Relaxed crystal structures

GdAg3 (Pmmn), relaxed in r2SCAN:
{"group": "Pmmn", "origin": 2, "cell": {"a": 5.017, "b": 6.253, "c": 5.228}, "sites": [["Gd", "2a", 0.25, 0.25, 0.1541], ["Ag", "2b", 0.25, 0.75, 0.1906], ["Ag", "4e", 0.25, 0.5054, 0.6592]]}

GdRhAl (Pnma), relaxed in r2SCAN:
{"group": "Pnma", "cell": {"a": 6.92, "b": 4.207, "c": 7.976}, "sites": [["Gd", "4c", 0.0373, 0.25, 0.1801], ["Rh", "4c", 0.2671, 0.25, 0.8811], ["Al", "4c", 0.1341, 0.25, 0.5601]]}

Pt5ZnGa2 (Cmmm), relaxed in r2SCAN:
{"group": "Cmmm", "cell": {"a": 7.446, "b": 7.989, "c": 3.95}, "sites": [["Zn", "2a", 0, 0, 0], ["Pt", "2b", 0.5, 0, 0], ["Pt", "4e", 0.25, 0.25, 0], ["Pt", "4h", 0.2184, 0, 0.5], ["Ga", "4j", 0, 0.2751, 0.5]]}
